Relaxed structures: amorphous SiO2/HfO2 with an oxide layer of 75% Nb and 25% Ce

Each slab has the added oxide between SiO2 below and HfO2 above. Learned potentials melted, quenched and relaxed it. DFT then relaxed only its middle, for up to 12 steps.

A slab (Ce2Hf24Nb6O115Si24), relaxed in r2SCAN:
171
Lattice="10.5 0 0 0 10.5 0 0 0 30" pbc="T T F"
O 9.89 1.242 5.321
O 2.17 0.05 5.362
O 4.675 0.869 5.387
O 7.197 1.579 5.564
O 4.207 8.718 5.723
O 5.341 3.475 5.842
Si 0.76 0.581 6.014
Si 3.661 10.243 5.992
Si 5.706 1.906 6.107
O 4.379 6.017 6.101
O 2.787 3.875 6.204
Si 8.631 1.666 6.314
Si 4.265 4.461 6.556
Si 4.683 7.5 6.714
O 0.191 9.733 6.721
O 1.183 1.843 6.94
O 8.65 3.185 6.903
O 0.354 4.46 6.872
O 6.298 7.531 6.975
Si 1.56 3.396 7.151
O 8.454 5.859 7.278
Si 9.352 4.511 7.507
O 8.646 0.603 7.557
O 3.704 10.429 7.617
O 5.608 1.663 7.724
Si 7.62 7.162 7.862
O 8.622 8.437 7.859
Si 9.533 9.768 7.864
O 3.813 7.754 8.07
O 4.452 4.374 8.18
Si 4.726 0.668 8.647
O 2.054 3.38 8.696
O 9.582 4.357 9.103
O 1.581 8.096 9.145
Si 3.262 4.331 9.278
O 7.51 6.518 9.363
Si 3.004 7.391 9.423
O 10.095 9.634 9.397
O 5.897 10.318 9.449
O 2.686 5.806 9.515
O 3.683 1.053 9.908
Si 8.876 5.693 9.9
Si 0.277 8.29 10.045
O 9.953 6.895 10.072
O 4.043 3.833 10.562
O 3.618 7.922 10.821
O 6.089 1.99 10.909
Si 6.181 0.351 10.967
O 8.372 5.024 11.246
Si 3.608 0.795 11.547
Si 5.064 3.099 11.546
O 0.738 8.556 11.592
O 7.581 10.428 11.631
O 4.899 10.32 11.864
O 10.139 0.356 12.095
O 2.302 0.049 12.157
O 5.988 4.245 12.201
O 3.97 2.166 12.363
O 8.608 2.354 12.359
Si 7.296 5.168 12.411
Si 0.824 9.889 12.523
Si 8.649 0.73 12.563
O 6.899 6.697 12.667
O 3.611 5.824 12.796
Ce 3.502 7.923 12.987
O 8.167 4.702 13.714
O 5.312 8.249 13.889
O 0.718 9.435 14.048
O 2.01 4.105 14.129
Si 6.758 7.513 14.066
O 8.405 0.7 14.173
Nb 8.457 2.925 14.175
Si 3.305 5.068 14.196
O 6.535 2.588 14.29
O 8 8.469 14.371
O 4.53 4.209 14.873
O 10.178 2.854 15.102
O 3.091 6.364 15.164
O 2.872 9.144 15.21
O 6.629 6.462 15.328
O 2.908 1.643 15.462
Nb 1.736 2.972 15.709
O 6.181 10.094 15.711
Nb 5.884 3.341 15.897
Hf 8.203 9.703 15.938
O 10.016 0.288 16.117
Nb 1.024 9.405 16.058
O 7.908 3.241 16.178
Ce 4.305 10.224 16.311
O 10.077 8.421 16.728
O 2.425 4.324 16.825
O 5.388 1.9 16.894
Hf 9.302 2.001 16.979
O 4.67 7.644 17.056
O 0.872 2.136 17.236
Hf 3.05 6.216 17.185
Nb 6.344 6.895 17.179
O 1.794 7.691 17.244
O 7.467 8.296 17.248
O 5.978 4.79 17.269
O 1.891 10.325 17.48
O 7.812 0.707 17.56
O 4.894 10.232 18.68
Hf 0.498 7.907 18.834
Hf 6.208 1.292 18.892
O 9.731 2.419 18.887
O 4.24 5.809 18.906
O 9.541 6.625 18.871
O 7.258 3.106 18.973
Hf 0.954 1.137 19.059
O 4.803 2.944 19.094
O 6.837 6.35 19.056
O 10.304 9.892 19.067
O 1.593 5.942 19.225
Nb 6.089 4.595 19.405
O 1.751 3.123 19.489
O 2.464 8.32 19.975
Si 1.283 4.569 20.077
O 2.572 0.885 20.232
O 7.677 1.022 20.371
Hf 3.916 9.786 20.403
Hf 8.722 2.853 20.516
Hf 8.489 6.677 20.496
O 7.647 8.456 20.508
Hf 3.539 2.755 20.577
Hf 3.422 6.563 20.55
Hf 8.948 9.908 20.575
O 7.674 4.705 20.721
O 10.348 4.476 20.84
O 5.003 1.124 20.944
O 10.204 8.069 20.945
O 10.27 1.194 20.987
O 5.037 4.599 21.009
O 4.817 8.047 20.991
O 2.518 4.691 21.142
O 3.849 2.87 22.621
O 9.1 2.864 22.617
O 3.841 6.379 22.625
O 9.093 6.374 22.618
O 3.839 9.877 22.622
O 9.09 9.874 22.616
O 1.127 2.871 22.81
O 6.376 2.872 22.809
O 1.119 6.373 22.817
O 6.368 6.374 22.819
O 1.117 9.874 22.816
O 6.367 9.873 22.818
Hf 0.005 1.123 23.102
Hf 5.255 1.124 23.105
Hf 0.01 4.619 23.101
Hf 5.259 4.621 23.106
Hf 0.004 8.124 23.102
Hf 5.253 8.125 23.11
Hf 2.592 2.871 24.204
Hf 7.844 2.869 24.201
Hf 2.59 6.374 24.207
Hf 7.843 6.371 24.203
Hf 2.588 9.875 24.206
Hf 7.84 9.872 24.203
O 1.441 1.127 24.631
O 3.883 1.124 24.579
O 6.693 1.125 24.631
O 9.133 1.118 24.576
O 1.447 4.621 24.63
O 3.887 4.622 24.575
O 6.699 4.62 24.63
O 9.138 4.618 24.569
O 1.441 8.124 24.63
O 3.882 8.129 24.582
O 6.694 8.123 24.633
O 9.134 8.123 24.573

A slab (Ce2Hf24Nb6O115Si24), relaxed in r2SCAN:
171
Lattice="10.5 0 0 0 10.5 0 0 0 30" pbc="T T F"
O 2.688 8.373 5.349
O 8.114 7.74 5.446
O 5.634 8.903 5.389
O 8.917 5.226 5.681
O 0.233 7.231 5.67
O 9.83 2.774 5.894
O 2.514 5.866 6.019
O 7.098 3.295 6.098
Si 9.237 6.753 6.109
Si 4.132 8.754 6.051
O 1.936 1.716 6.169
Si 1.753 7.309 6.196
Si 7.04 8.724 6.193
O 4.945 4.82 6.339
O 4.581 2.198 6.359
Si 8.638 3.799 6.394
O 7.721 10.191 6.412
Si 0.407 1.832 6.721
O 3.812 10.216 6.659
O 10.269 0.332 6.765
Si 5.612 3.394 6.763
Si 3.354 1.25 6.87
Si 3.883 5.871 6.914
O 4.424 7.41 6.939
Si 8.854 0.055 7.525
O 9.16 6.843 7.732
O 6.888 8.104 7.714
O 1.863 7.658 7.816
O 8.757 3.938 8.021
O 0.353 2.418 8.259
O 3.043 1.366 8.439
O 8.46 1.379 8.375
O 5.71 3.415 8.367
O 3.432 5.638 8.469
Si 8.254 7.881 8.586
O 9.001 9.326 8.569
Si 9.342 2.672 8.852
Si 2.546 6.866 9.094
Si 2.223 1.648 9.851
O 3.315 8.041 9.874
Si 5.515 3.213 9.982
O 8.076 7.375 10.048
O 1.034 0.569 10.082
O 1.884 3.233 10.075
O 1.871 5.904 10.247
O 5.365 1.621 10.334
O 9.291 2.775 10.453
O 4.263 4.114 10.544
O 6.862 3.528 10.834
Si 2.663 4.442 10.812
O 5.58 7.354 10.902
O 9.423 10.079 11.035
O 3.049 1.333 11.229
Si 4.249 8.221 11.198
Si 7.117 7.516 11.325
O 4.649 9.772 11.357
Si 0.484 10.299 11.411
Si 4.547 0.862 11.511
Si 8.092 2.739 11.569
O 1.111 8.851 11.766
O 7.24 8.995 11.979
O 7.758 1.211 12.101
O 7.631 6.214 12.094
Si 8.324 10.162 12.2
O 2.335 4.798 12.344
O 3.525 7.615 12.502
Ce 1.551 6.85 12.61
O 0.463 0.783 12.777
O 8.527 3.615 12.86
O 4.927 1.288 13.057
O 9.122 9.745 13.579
Nb 8.097 5.32 13.669
O 10.071 6.286 13.671
Si 10.336 0.177 14.174
O 6.431 5.076 14.296
O 7.635 7.354 14.35
O 6.747 10.45 14.652
Nb 5.368 1.151 14.9
O 1.172 9.991 14.866
O 1.703 6.807 14.953
O 9.547 0.851 15.422
O 4.883 2.911 15.488
O 3.981 0.129 15.646
O 8.723 5.362 15.643
Nb 10.213 6.511 15.635
Ce 6.439 6.904 15.756
O 4.234 7.568 15.855
O 9.658 8.089 16.208
Hf 7.959 10.405 16.279
Nb 2.249 10.35 16.366
O 3.618 4.942 16.536
Nb 2.816 6.683 16.483
O 6.63 1.374 16.66
Si 4.871 3.93 16.73
O 1.558 1.457 16.815
O 6.169 4.89 16.946
O 6.877 8.785 16.888
O 0.882 5.522 16.982
O 1.901 8.549 17.029
O 4.896 3.129 18.187
O 7.941 0.064 18.455
O 2.642 6.665 18.53
O 10.419 3.443 18.567
O 7.83 6.831 18.643
O 5.321 6.962 18.585
O 0.101 10.382 18.616
O 2.622 10.447 18.558
O 2.342 3.51 18.699
O 5.355 10.37 18.677
Hf 6.438 1.634 18.774
O 7.553 3.42 18.761
Hf 1.171 1.707 18.864
Nb 1.042 5.059 18.902
Hf 6.557 5.259 18.935
O 0.17 6.922 18.877
Hf 6.448 8.65 18.895
Hf 1.174 8.687 19.007
Hf 3.767 3.379 20.111
Hf 9.015 3.366 20.144
Hf 3.891 6.871 20.128
Hf 3.921 10.421 20.132
Hf 9.126 10.446 20.131
O 4.968 5.052 20.22
Hf 9.126 6.943 20.19
O 4.978 1.741 20.294
O 10.214 1.684 20.347
O 10.219 5.096 20.362
O 4.946 8.63 20.404
O 2.433 1.648 20.544
O 2.459 8.614 20.545
O 7.695 8.707 20.528
O 10.195 8.72 20.474
O 7.675 1.588 20.558
O 2.381 5.201 20.565
O 7.736 5.182 20.642
O 3.571 3.413 22.252
O 8.823 3.405 22.255
O 3.578 6.905 22.252
O 8.826 6.908 22.252
O 3.576 10.403 22.255
O 8.826 10.405 22.254
O 1.047 3.406 22.45
O 6.297 3.407 22.448
O 1.053 6.908 22.444
O 1.05 10.407 22.45
O 6.3 10.405 22.446
O 6.302 6.908 22.451
Hf 2.163 1.657 22.739
Hf 7.414 1.657 22.738
Hf 2.165 5.157 22.736
Hf 7.413 5.157 22.738
Hf 2.169 8.658 22.738
Hf 7.418 8.657 22.739
Hf 4.826 3.407 23.836
Hf 10.077 3.405 23.838
Hf 4.831 6.906 23.838
Hf 10.084 6.906 23.834
Hf 4.834 10.405 23.836
Hf 10.081 10.404 23.838
O 3.537 1.662 24.207
O 8.786 1.657 24.211
O 3.534 5.16 24.213
O 8.787 5.16 24.209
O 3.542 8.656 24.212
O 8.792 8.658 24.212
O 0.726 1.655 24.265
O 5.977 1.655 24.261
O 0.727 5.157 24.259
O 5.976 5.155 24.262
O 0.733 8.655 24.261
O 5.983 8.658 24.264

A slab (Ce2Hf24Nb6O115Si24), relaxed in r2SCAN:
171
Lattice="10.5 0 0 0 10.5 0 0 0 30" pbc="T T F"
O 8.064 9.692 5.292
O 6.904 7.275 5.534
O 8.141 2.042 5.734
O 1.685 6.778 5.803
O 9.667 7.594 5.808
O 1.143 9.414 5.797
O 4.306 6.373 5.93
Si 8.178 8.204 5.998
O 1.596 1.596 6.111
O 2.412 4.269 6.171
Si 8.206 0.493 6.287
Si 0.683 7.931 6.331
O 10.346 3.455 6.486
Si 2.838 5.842 6.457
Si 5.647 7.048 6.586
Si 0.858 0.258 6.679
Si 1.409 3.101 6.744
O 9.749 0.4 6.801
Si 8.802 3.103 6.81
O 8.108 4.556 6.985
O 5.395 8.51 7.315
O 6.993 0.261 7.382
O 7.948 8.412 7.618
O 6.148 6.028 7.734
O 0.767 7.976 7.962
O 2.857 6.079 8.051
Si 6.639 9.309 8.051
O 8.52 2.298 8.207
O 1.36 10.481 8.202
O 1.627 2.932 8.331
Si 7.375 5.182 8.302
Si 0.899 9.18 9.052
O 6.852 3.969 9.236
O 8.371 6.032 9.297
Si 7.734 2.648 9.566
Si 2.833 5.683 9.609
O 6.198 9.46 9.579
O 9.934 9.669 9.606
Si 2.197 2.886 9.837
O 6.733 1.485 9.946
O 3.22 4.151 9.923
O 3.045 1.528 10.192
O 1.354 6.081 10.251
O 1.769 8.702 10.315
O 3.586 6.779 10.586
Si 6.526 0.089 10.696
O 8.793 2.792 10.774
O 0.914 3.12 10.818
Si 8.681 6.344 10.873
Si 2.092 7.311 11.079
Si 9.378 9.4 11.106
O 9.426 7.758 11.165
O 7.896 10.059 11.371
Si 10.003 3.568 11.493
O 9.595 5.135 11.499
O 5.232 0.474 11.628
Si 3.642 0.919 11.598
O 7.285 6.479 11.685
O 10.398 10.113 12.129
O 3.025 10.005 12.177
O 5.454 8.262 12.568
O 3.027 1.892 12.731
O 1.831 7.261 12.678
Si 6.704 7.326 12.942
O 10.131 2.988 13.038
Ce 1.267 0.667 13.385
O 7.847 8.343 13.592
Hf 4.35 9.424 13.767
O 0.944 5.005 13.903
Si 1.134 6.604 14.007
O 6.306 6.206 14.08
O 10.171 7.255 14.239
Si 0.193 3.676 14.433
O 5.594 0.189 14.571
O 2.55 10.025 14.734
O 10.298 10.008 14.831
Nb 9.097 8.58 15.018
O 1.198 2.58 15.078
O 4.63 7.93 15.078
O 1.971 6.97 15.325
O 9.491 3.922 15.519
O 7.248 2.042 15.599
Nb 5.696 6.633 15.84
Si 6.459 0.617 15.861
O 7.638 7.396 16.021
O 7.638 9.982 16.128
Nb 8.012 3.398 16.64
O 4.185 5.675 16.569
O 6.842 4.755 16.691
Ce 1.435 9.834 16.684
O 1.506 4.739 16.923
O 9.75 8.496 16.93
Nb 2.418 6.34 17.126
O 5.595 0.814 17.185
O 2.818 1.111 17.235
O 0.176 1.152 17.189
Hf 1.597 2.708 17.192
O 5.722 7.919 17.391
O 2.596 8.271 17.434
Nb 7.574 8.574 17.613
O 8.423 2.644 18.32
Hf 4.337 1.344 18.643
O 3.222 3.22 18.591
O 0.894 6.716 18.744
O 8.303 7.171 18.704
O 3.401 6.265 18.918
O 8.761 9.861 18.889
O 0.661 2.819 18.993
O 6.423 9.423 19.028
O 5.759 2.88 19.102
O 0.85 9.854 19.069
Hf 10.026 1.123 19.171
O 3.855 9.925 19.164
O 5.867 6.257 19.281
Hf 10.071 8.156 19.312
Hf 4.678 4.614 19.42
Hf 4.708 8.079 19.366
O 8.346 4.642 20.347
Hf 7.312 2.961 20.441
O 3.196 1.358 20.483
Hf 1.959 3.026 20.549
Hf 1.949 6.331 20.521
O 8.489 1.191 20.578
Hf 7.402 6.367 20.552
Hf 2.297 9.994 20.56
Nb 7.409 9.971 20.597
O 3.159 8.085 20.706
O 3.271 4.617 20.815
O 6.052 0.857 20.94
O 0.693 1.11 20.941
O 8.493 8.27 20.868
O 0.767 4.684 21.021
O 0.644 8.01 21.005
O 5.92 8.172 21.03
O 5.938 4.516 21.055
O 1.867 2.859 22.641
O 7.123 2.856 22.649
O 7.123 6.349 22.645
O 1.872 6.355 22.64
O 1.867 9.852 22.64
O 7.117 9.858 22.647
O 4.593 2.855 22.834
O 9.843 2.859 22.845
O 4.595 6.355 22.842
O 9.844 6.359 22.837
O 4.591 9.858 22.842
O 9.837 9.855 22.832
Hf 0.453 1.105 23.12
Hf 5.708 1.107 23.132
Hf 0.458 4.609 23.126
Hf 5.71 4.604 23.128
Hf 0.457 8.109 23.122
Hf 5.706 8.107 23.128
Hf 3.12 2.855 24.224
Hf 8.371 2.856 24.235
Hf 3.119 6.354 24.228
Hf 8.373 6.356 24.23
Hf 3.117 9.855 24.227
Hf 8.371 9.855 24.229
O 1.821 1.105 24.593
O 7.074 1.109 24.608
O 9.515 1.101 24.648
O 1.822 4.611 24.603
O 4.264 4.601 24.648
O 7.074 4.605 24.607
O 1.824 8.107 24.597
O 7.076 8.105 24.599
O 4.262 1.11 24.653
O 9.518 4.611 24.653
O 4.265 8.105 24.653
O 9.518 8.108 24.65

A slab (Ce2Hf24Nb6O115Si24), relaxed in r2SCAN:
171
Lattice="10.5 0 0 0 10.5 0 0 0 30" pbc="T T F"
O 3.106 8.949 5.369
O 0.48 10.253 5.398
O 5.95 8.423 5.52
O 4.925 0.256 5.849
Si 4.584 9.181 6.047
O 8.492 9.428 5.956
O 8.967 1.576 6.098
Si 1.683 9.349 6.092
O 7.892 6.78 6.195
Si 9.61 0.079 6.276
Si 7.364 8.308 6.364
O 0.907 7.991 6.485
O 6.48 2.259 6.612
O 8.209 4.13 6.788
O 10.202 5.732 6.907
Si 8.014 2.541 7.02
Si 5.309 1.259 7.053
Si 8.597 5.654 7.139
O 3.987 2.076 7.422
O 2.145 10.183 7.404
Si 0.682 6.831 7.563
O 4.511 8.769 7.641
O 10.131 0.107 7.834
O 2.105 6.207 7.935
O 7.072 8.589 7.947
O 5.833 0.377 8.316
Si 1.116 0.447 8.397
O 1.533 2.036 8.382
O 8.243 2.182 8.592
Si 3.064 2.583 8.62
Si 5.747 9.278 8.586
O 3.358 4.165 8.688
O 8.265 6.064 8.689
O 0.012 7.313 8.968
Si 2.675 5.5 9.255
Si 9.179 6.842 9.77
O 10.001 3.394 9.929
O 1.27 10.429 9.895
Si 8.474 2.857 10.014
O 3.661 6.545 9.97
O 5.446 8.598 10.035
O 3.568 2.135 10.132
O 7.413 4.04 10.171
O 1.521 5.05 10.276
O 8.408 8.036 10.535
O 6.104 6.155 10.744
Si 4.897 7.219 10.753
Si 0.176 4.481 10.901
O 9.657 5.79 10.943
O 8.302 1.913 11.305
Si 6.525 4.714 11.333
O 3.531 10.108 11.311
Si 1.907 10.216 11.349
O 5.237 3.76 11.502
O 6.11 0.471 11.618
Si 3.924 2.857 11.564
O 1.39 8.709 11.77
Si 8.214 8.503 12.079
O 2.704 3.637 12.223
O 8.493 10.076 12.236
Si 4.662 0.198 12.31
Si 7.543 0.887 12.273
O 4.452 7.465 12.31
O 0.084 3.932 12.417
O 1.385 0.748 12.459
O 4.138 1.681 12.722
O 7.357 4.876 12.703
O 6.835 8.131 12.782
O 9.331 7.674 12.903
Nb 0.704 8.259 13.438
Ce 9.293 5.402 13.489
Si 5.37 8.153 13.481
O 0.935 6.532 13.581
O 4.877 9.713 13.574
O 7.35 1.462 13.777
Ce 1.739 2.486 13.779
O 9.965 9.408 14.556
O 2.047 8.9 14.72
O 1.511 4.468 14.898
O 5.427 7.503 14.941
O 10.395 1.689 15.056
Si 7.088 1.603 15.402
O 2.711 1.75 15.542
O 9.216 5.428 15.466
Nb 9.82 0.186 15.813
O 5.562 1.379 15.823
O 7.707 2.974 15.972
O 7.948 0.348 16.096
Nb 1.701 5.222 16.517
O 0.812 7.065 16.524
Nb 2.116 8.406 16.514
O 3.28 6.871 16.569
Hf 3.938 1.294 16.926
O 6.918 5.713 16.898
Hf 5.367 6.847 16.867
O 3.209 4.239 17.016
Hf 8.452 4.5 17.027
O 3.638 9.667 16.963
O 0.522 9.85 17.087
O 0.228 4.209 17.251
O 5.64 8.239 18.325
O 4.745 2.585 18.443
O 2.604 0.702 18.642
O 4.923 5.727 18.607
O 8.977 3.123 18.727
O 9.209 5.593 18.727
O 8.831 8.294 18.729
O 1.951 8.473 18.728
O 5.481 0.248 18.817
O 1.813 5.61 18.808
O 8.889 0.299 18.864
Hf 3.603 4.218 19.037
O 1.81 3.167 19.075
Hf 0.018 9.388 19.08
Hf 3.783 9.504 19.078
Hf 7.206 9.493 19.134
Nb 0.105 4.15 19.268
Nb 5.327 1.686 20.227
Hf 8.711 1.76 20.248
Hf 1.956 1.603 20.338
O 6.856 2.684 20.344
Hf 5.487 6.694 20.308
Hf 8.818 6.792 20.261
Hf 1.976 6.916 20.303
O 3.795 7.96 20.393
O 0.153 7.887 20.457
O 7.071 8.054 20.502
O 0.414 0.135 20.62
O 0.025 2.682 20.613
O 3.773 2.753 20.683
O 3.731 0.19 20.785
O 7.137 0.236 20.754
O 0.157 5.386 20.786
O 3.643 5.45 20.778
O 7.157 5.552 20.75
O 1.917 1.351 22.407
O 5.418 1.351 22.41
O 8.918 1.352 22.41
O 1.919 6.603 22.416
O 5.418 6.599 22.413
O 8.922 6.603 22.413
O 1.922 4.076 22.605
O 5.42 4.072 22.607
O 8.921 4.076 22.61
O 1.921 9.324 22.608
O 5.421 9.322 22.604
O 8.92 9.324 22.607
Hf 0.171 5.191 22.897
Hf 3.671 5.19 22.895
Hf 7.171 5.188 22.895
Hf 0.17 10.439 22.891
Hf 3.672 10.437 22.89
Hf 7.172 10.439 22.893
Hf 1.921 2.601 23.992
Hf 5.42 2.6 23.996
Hf 8.921 2.601 23.996
Hf 1.92 7.853 24
Hf 5.42 7.852 23.997
Hf 8.92 7.852 23.997
O 0.17 1.306 24.363
O 3.67 1.305 24.361
O 7.171 1.305 24.367
O 0.173 3.746 24.42
O 3.67 3.747 24.42
O 7.169 3.746 24.422
O 0.169 6.557 24.371
O 3.672 6.556 24.369
O 7.171 6.556 24.366
O 0.17 9 24.42
O 3.672 8.998 24.421
O 7.169 8.997 24.421

A slab (Ce2Hf24Nb6O115Si24), relaxed in r2SCAN:
171
Lattice="10.5 0 0 0 10.5 0 0 0 30" pbc="T T F"
O 5.563 3.87 5.35
O 8.309 4.967 5.364
O 2.836 3.386 5.584
O 0.028 6.51 5.624
O 0.514 9.245 5.739
O 0.252 3.848 5.847
O 1.137 1.319 6.042
Si 7.028 4.199 6.052
Si 9.777 5.136 6.086
O 6.629 0.207 6.244
Si 4.324 3.213 6.226
O 9.182 0.542 6.263
O 7.637 2.713 6.26
Si 1.472 2.885 6.321
O 4.456 1.588 6.355
O 4.326 9.26 6.403
Si 0.607 7.782 6.454
Si 0.201 0.11 6.575
Si 5.103 0.162 6.796
Si 7.81 1.194 6.76
O 2.194 7.564 6.772
O 6.644 5.121 7.347
Si 3.623 8.075 7.343
O 4.365 4.037 7.649
O 4.559 6.758 7.556
O 9.522 5.233 7.673
O 10.154 7.907 7.777
O 1.792 2.909 7.912
Si 5.218 5.362 8.115
O 0.399 10.289 8.196
O 5.194 0.178 8.404
O 7.838 1.337 8.362
O 3.38 8.829 8.768
Si 10.381 8.952 9.009
Si 9.618 4.529 9.235
Si 1.712 2.716 9.515
Si 4.456 9.816 9.534
O 8.337 3.546 9.615
O 5.349 5.792 9.631
Si 7.306 2.22 9.667
O 0.395 3.644 9.745
O 5.818 2.916 9.875
O 0.811 8.059 9.977
O 9.174 9.427 9.975
O 1.415 1.218 10.164
O 3.114 3.23 10.161
O 9.838 5.817 10.245
O 5.706 9.275 10.417
O 3.727 0.352 10.515
O 7.274 1.022 10.824
Si 4.565 3.256 10.946
Si 0.215 6.939 11.005
Si 5.093 6.166 11.187
Si 2.322 0.371 11.287
Si 6.491 10.227 11.489
O 3.962 7.275 11.587
Si 9.153 9.268 11.592
O 4.665 4.706 11.704
O 6.523 6.689 11.71
O 2.196 9.314 11.843
O 9.586 7.721 11.931
O 1.47 6.683 11.976
O 7.641 9.225 12.122
O 4.61 2.287 12.192
O 9.967 10.433 12.343
Si 2.634 7.796 12.386
O 1.994 1.307 12.578
O 5.619 0.04 12.78
Nb 0.271 1.348 13.348
Nb 7.643 6.881 13.255
O 7.099 2.677 13.387
O 9.69 2.89 13.43
O 8.251 5.104 13.445
Nb 5.51 1.662 13.838
Si 8.293 3.564 14.028
O 2.78 7.817 14.004
O 6.401 7.07 14.492
O 8.8 7.818 14.513
O 3.721 1.642 14.67
O 2.295 3.827 14.876
O 0.527 0.777 14.958
O 5.238 3.517 15.199
O 6.259 0.729 15.268
Si 3.671 3.117 15.36
O 8.249 3.559 15.63
Nb 2.52 7.401 15.924
O 3.324 5.722 16.2
O 0.916 6.211 16.232
Nb 7.845 7.6 16.18
Nb 1.714 4.585 16.646
O 1.289 8.77 16.591
O 4.007 0.092 16.836
O 0.442 3.194 16.8
O 7.176 6.021 16.823
Ce 2.061 0.656 16.873
O 3.302 3.01 16.961
O 6.894 8.98 17.096
Hf 5.955 0.394 17.213
Ce 6.67 3.904 17.174
O 9.263 7.768 17.317
O 3.68 7.958 17.279
O 7.607 1.666 17.48
O 0.042 0.443 17.583
Hf 9.502 2.241 17.826
Hf 0.177 8.844 18.369
O 8.53 4.096 18.478
O 5.214 1.868 18.568
O 2.127 4.676 18.608
O 5.164 4.536 18.746
O 2.041 1.78 18.894
O 2.125 9.635 18.892
O 8.87 9.721 19.017
O 5.527 9.819 19.008
Hf 3.616 3.09 19.116
Hf 3.901 8.481 19.188
Hf 7.309 8.457 19.268
O 0.816 7.219 19.4
O 5.665 7.29 19.416
O 9.826 2.032 19.737
O 8.373 6.918 19.848
Hf 8.763 5.086 20.24
Hf 1.761 5.768 20.319
Hf 2.035 0.477 20.443
Hf 5.202 5.636 20.43
O 3.445 6.936 20.381
Hf 8.823 0.564 20.542
Hf 5.466 0.777 20.493
O 7.162 1.679 20.622
O 3.73 1.811 20.734
O 3.548 4.431 20.849
O 6.971 4.639 20.95
O 0.125 4.668 20.909
O 3.671 9.742 20.903
O 0.221 10.042 20.875
O 7.13 9.581 20.951
O 1.858 0.432 22.574
O 5.363 0.43 22.573
O 8.862 0.434 22.574
O 1.867 5.683 22.587
O 5.366 5.682 22.587
O 8.869 5.687 22.593
O 1.862 3.156 22.779
O 5.365 3.155 22.776
O 8.865 3.159 22.782
O 1.867 8.403 22.771
O 5.365 8.401 22.772
O 8.866 8.405 22.78
Hf 0.115 4.274 23.075
Hf 3.615 4.271 23.068
Hf 7.115 4.273 23.073
Hf 0.117 9.521 23.056
Hf 3.616 9.519 23.054
Hf 7.114 9.518 23.058
Hf 1.862 1.681 24.162
Hf 5.363 1.681 24.161
Hf 8.862 1.681 24.163
Hf 1.868 6.936 24.169
Hf 5.366 6.934 24.17
Hf 8.868 6.938 24.176
O 0.11 0.386 24.531
O 3.613 0.388 24.525
O 7.112 0.386 24.53
O 3.618 5.639 24.542
O 7.116 5.639 24.548
O 0.113 2.827 24.596
O 3.613 2.829 24.591
O 7.112 2.828 24.595
O 0.123 5.64 24.551
O 0.12 8.084 24.59
O 3.616 8.084 24.59
O 7.114 8.082 24.591
